Relaxed structures from a DFT study of CH3CCH adsorbed on Rh(211)

They can include metastable forms and reference structures, such as a clean host or a free molecule. Learned potentials proposed many of the starting structures, and made any amorphous part.

A slab (C3H4Rh72), relaxed in rev-vdW-DF2 with the first 36 atoms held:
79
Lattice="10.4379 0 0 -2.0876 10.227 0 0 0 25" pbc="T T F"
Rh 9.394 0.852 6
Rh 7.307 2.557 6
Rh 5.219 4.261 6
Rh 3.131 5.966 6
Rh 1.044 7.67 6
Rh -1.044 9.375 6
Rh 3.479 0 6.778
Rh 1.392 1.704 6.778
Rh -0.696 3.409 6.778
Rh 7.654 5.114 6.778
Rh 5.567 6.818 6.778
Rh 3.479 8.523 6.778
Rh 5.915 0.852 7.556
Rh 3.827 2.557 7.556
Rh 1.74 4.261 7.556
Rh -0.348 5.966 7.556
Rh 8.002 7.67 7.556
Rh 5.915 9.375 7.556
Rh 0 0 8.334
Rh 8.35 1.704 8.334
Rh 6.263 3.409 8.334
Rh 4.175 5.114 8.334
Rh 2.088 6.818 8.334
Rh 0 8.523 8.334
Rh 2.436 0.852 9.112
Rh 0.348 2.557 9.112
Rh 8.698 4.261 9.112
Rh 6.611 5.966 9.112
Rh 4.523 7.67 9.112
Rh 2.436 9.375 9.112
Rh 6.959 0 9.89
Rh 4.871 1.704 9.89
Rh 2.783 3.409 9.89
Rh 0.696 5.114 9.89
Rh -1.392 6.818 9.89
Rh 6.959 8.523 9.89
Rh 9.382 0.839 10.652
Rh 7.292 2.539 10.656
Rh 5.208 4.246 10.652
Rh 3.119 5.954 10.653
Rh 1.031 7.653 10.653
Rh -1.055 9.361 10.652
Rh 1.371 1.683 11.396
Rh 9.723 3.385 11.404
Rh 7.635 5.089 11.402
Rh 5.55 6.794 11.395
Rh 3.448 8.486 11.405
Rh 1.362 10.188 11.405
Rh 5.911 0.847 12.177
Rh 3.825 2.554 12.173
Rh 1.74 4.262 12.178
Rh -0.349 5.964 12.164
Rh 8.003 7.668 12.178
Rh 5.914 9.373 12.174
Rh 8.355 1.702 13.03
Rh 6.258 3.414 13.032
Rh 4.161 5.114 13.02
Rh -2.083 10.213 13.023
Rh 0.017 8.542 13.14
Rh 2.11 6.832 13.162
Rh 2.428 0.873 13.704
Rh 0.335 2.523 13.701
Rh 8.676 4.24 13.709
Rh 6.581 5.945 13.699
Rh 4.549 7.668 13.699
Rh 2.468 9.421 13.711
Rh 4.847 1.695 14.418
Rh 2.75 3.362 14.415
Rh 0.651 5.066 14.408
Rh 9.011 6.775 14.412
Rh 6.921 8.48 14.415
Rh 4.863 10.201 14.418
C 1.367 6.884 15.107
C 0.257 7.789 15.052
H 0.072 8.478 15.896
H 3.064 6.082 16.21
C 2.267 6.831 16.318
H 2.742 7.816 16.48
H 1.673 6.592 17.217

A slab (C3H4Rh72), relaxed in rev-vdW-DF2 with the first 36 atoms held:
79
Lattice="10.4379 0 0 -2.0876 10.227 0 0 0 25" pbc="T T F"
Rh 9.394 0.852 6
Rh 7.307 2.557 6
Rh 5.219 4.261 6
Rh 3.131 5.966 6
Rh 1.044 7.67 6
Rh -1.044 9.375 6
Rh 3.479 0 6.778
Rh 1.392 1.704 6.778
Rh -0.696 3.409 6.778
Rh 7.654 5.114 6.778
Rh 5.567 6.818 6.778
Rh 3.479 8.523 6.778
Rh 5.915 0.852 7.556
Rh 3.827 2.557 7.556
Rh 1.74 4.261 7.556
Rh -0.348 5.966 7.556
Rh 8.002 7.67 7.556
Rh 5.915 9.375 7.556
Rh 0 0 8.334
Rh 8.35 1.704 8.334
Rh 6.263 3.409 8.334
Rh 4.175 5.114 8.334
Rh 2.088 6.818 8.334
Rh 0 8.523 8.334
Rh 2.436 0.852 9.112
Rh 0.348 2.557 9.112
Rh 8.698 4.261 9.112
Rh 6.611 5.966 9.112
Rh 4.523 7.67 9.112
Rh 2.436 9.375 9.112
Rh 6.959 0 9.89
Rh 4.871 1.704 9.89
Rh 2.783 3.409 9.89
Rh 0.696 5.114 9.89
Rh -1.392 6.818 9.89
Rh 6.959 8.523 9.89
Rh 9.385 0.835 10.647
Rh 5.204 4.249 10.647
Rh 7.297 2.545 10.654
Rh 3.118 5.952 10.653
Rh 1.033 7.657 10.653
Rh -1.055 9.359 10.653
Rh 1.376 1.677 11.393
Rh 9.723 3.381 11.396
Rh 7.631 5.09 11.396
Rh 5.543 6.797 11.393
Rh 3.459 8.497 11.399
Rh 1.371 10.202 11.399
Rh 5.907 0.842 12.169
Rh 3.836 2.554 12.18
Rh 1.742 4.255 12.177
Rh -0.366 5.943 12.191
Rh 7.996 7.672 12.177
Rh 5.911 9.383 12.18
Rh 10.42 0.002 13.026
Rh 4.181 5.096 13.026
Rh 2.088 6.816 13.034
Rh -0.002 8.523 13.034
Rh 8.364 1.71 13.09
Rh 6.265 3.423 13.09
Rh 2.403 0.829 13.695
Rh 0.389 2.545 13.701
Rh 6.591 6.003 13.701
Rh 4.507 7.634 13.695
Rh 2.409 9.342 13.686
Rh 8.737 4.307 13.763
Rh 2.768 3.355 14.417
Rh 0.708 5.09 14.418
Rh 9.02 6.825 14.418
Rh 6.909 8.496 14.417
Rh 4.835 1.641 14.459
Rh 4.817 10.18 14.46
C 7.409 2.683 14.644
H 8.008 3.417 15.322
C 6.649 1.752 15.434
C 6.674 1.785 16.94
H 7.704 1.627 17.304
H 6.337 2.772 17.304
H 6.03 1.015 17.385

A slab (C3H4Rh72), relaxed in rev-vdW-DF2 with the first 36 atoms held:
79
Lattice="10.4379 0 0 -2.0876 10.227 0 0 0 25" pbc="T T F"
Rh 9.394 0.852 6
Rh 7.307 2.557 6
Rh 5.219 4.261 6
Rh 3.131 5.966 6
Rh 1.044 7.67 6
Rh -1.044 9.375 6
Rh 3.479 0 6.778
Rh 1.392 1.704 6.778
Rh -0.696 3.409 6.778
Rh 7.654 5.114 6.778
Rh 5.567 6.818 6.778
Rh 3.479 8.523 6.778
Rh 5.915 0.852 7.556
Rh 3.827 2.557 7.556
Rh 1.74 4.261 7.556
Rh -0.348 5.966 7.556
Rh 8.002 7.67 7.556
Rh 5.915 9.375 7.556
Rh 0 0 8.334
Rh 8.35 1.704 8.334
Rh 6.263 3.409 8.334
Rh 4.175 5.114 8.334
Rh 2.088 6.818 8.334
Rh 0 8.523 8.334
Rh 2.436 0.852 9.112
Rh 0.348 2.557 9.112
Rh 8.698 4.261 9.112
Rh 6.611 5.966 9.112
Rh 4.523 7.67 9.112
Rh 2.436 9.375 9.112
Rh 6.959 0 9.89
Rh 4.871 1.704 9.89
Rh 2.783 3.409 9.89
Rh 0.696 5.114 9.89
Rh -1.392 6.818 9.89
Rh 6.959 8.523 9.89
Rh 9.383 0.838 10.652
Rh 7.294 2.545 10.654
Rh 5.206 4.244 10.653
Rh 3.12 5.952 10.652
Rh 1.032 7.657 10.652
Rh -1.059 9.357 10.656
Rh 1.372 1.68 11.402
Rh 9.725 3.385 11.395
Rh 7.624 5.077 11.405
Rh 5.537 6.779 11.405
Rh 3.459 8.501 11.396
Rh 1.372 10.203 11.404
Rh 5.915 0.853 12.178
Rh 3.826 2.555 12.164
Rh 1.741 4.259 12.178
Rh -0.349 5.965 12.174
Rh 7.999 7.665 12.178
Rh 5.912 9.372 12.173
Rh 10.433 0.005 13.032
Rh 8.336 1.705 13.021
Rh 2.092 6.804 13.023
Rh 0.005 8.52 13.03
Rh 4.192 5.133 13.14
Rh 6.285 3.423 13.162
Rh 2.414 0.831 13.709
Rh 0.319 2.537 13.699
Rh 8.724 4.259 13.699
Rh 6.643 6.012 13.711
Rh 4.515 7.691 13.704
Rh 2.423 9.342 13.701
Rh 4.827 1.657 14.408
Rh 2.748 3.367 14.412
Rh 0.658 5.071 14.415
Rh 9.039 6.792 14.418
Rh 6.935 8.513 14.418
Rh 4.838 10.18 14.415
C 5.541 3.475 15.107
C 4.433 4.381 15.051
H 4.249 5.071 15.894
H 7.236 2.671 16.213
C 6.438 3.42 16.32
H 6.913 4.404 16.486
H 5.842 3.179 17.217
